Relaxed structures: TiAl(101) on HfO2(210) (polar orthorhombic hafnia structure)

The metal film is strained to fit the substrate, and the learned potential PET-MAD placed it. DFT then relaxed the substrate's upper half and the film's two nearest planes, with the rest of the film rigid.

The substrate's slab alone (16 Hf and 32 O atoms), relaxed in r2SCAN+rVV10:
48
Lattice="0 5.0449 0 -11.3171 0 0 0 0 28.6977" pbc="T T F"
O -1.118 0.884 5.507
O -6.917 1.157 5.5
Hf -5.376 0.134 6.146
O -3.789 1.349 6.277
Hf -11.105 2.067 6.303
O -9.489 0.938 6.467
O -3.675 3.916 6.505
O -9.479 3.449 6.583
Hf -7.842 2.287 6.874
O -6.132 3.438 6.861
Hf -2.191 0.112 7.007
O -0.951 3.43 7.223
Hf -4.301 2.605 7.928
O -5.636 0.897 7.959
O -0.269 0.979 8.012
Hf -9.731 4.888 8.193
O -8.145 1.214 8.583
O -2.804 1.268 8.686
O -8.065 3.75 8.79
O -2.764 3.77 8.994
Hf -1.077 2.526 9.221
O -10.512 3.243 9.258
Hf -6.578 0.004 9.523
O -5.469 3.215 9.529
O -9.978 0.719 10.227
Hf -8.824 2.461 10.269
Hf -2.938 0.076 10.543
O -4.855 0.732 10.539
O -1.276 1.29 10.828
O -7.314 1.208 11.026
O -1.254 3.833 11.115
O -7.239 3.716 11.227
Hf -5.631 2.382 11.605
O -9.746 3.425 11.828
O -3.779 3.546 11.771
Hf -11.071 0.096 11.896
O -3.114 0.966 12.556
Hf -1.872 2.673 12.795
O -9.25 0.923 12.906
Hf -7.524 4.811 12.918
O -5.9 0.946 13.217
O -0.391 1.417 13.306
O -5.874 3.48 13.33
O -0.257 3.894 13.53
Hf -4.266 4.628 13.467
Hf -9.996 2.667 13.642
O -2.933 3.461 14.286
O -8.461 3.691 14.293

The strained film alone (16 Al and 16 Ti atoms), relaxed in r2SCAN+rVV10:
32
Lattice="0 5.0449 0 -11.3171 0 0 0 0 28.6977" pbc="T T F"
Al -10.155 0.078 16.411
Al -7.326 0.078 16.411
Al -4.497 0.078 16.411
Al -1.667 0.078 16.411
Ti -8.74 2.589 16.522
Ti -5.911 2.589 16.522
Ti -3.082 2.589 16.522
Ti -0.253 2.589 16.522
Al -10.155 1.634 18.738
Al -7.325 1.634 18.738
Al -4.496 1.634 18.738
Al -1.667 1.634 18.738
Ti -8.74 4.156 18.758
Ti -5.911 4.156 18.758
Ti -3.082 4.156 18.758
Ti -0.252 4.156 18.758
Ti -8.739 0.714 21.036
Ti -5.91 0.714 21.036
Ti -3.08 0.714 21.036
Ti -0.251 0.714 21.036
Al -10.153 3.236 21.036
Al -7.324 3.236 21.036
Al -4.495 3.236 21.036
Al -1.666 3.236 21.036
Ti -8.739 2.346 23.343
Ti -5.91 2.346 23.343
Ti -3.08 2.346 23.343
Ti -0.251 2.346 23.343
Al -10.153 4.869 23.343
Al -7.324 4.869 23.343
Al -4.495 4.869 23.343
Al -1.666 4.869 23.343
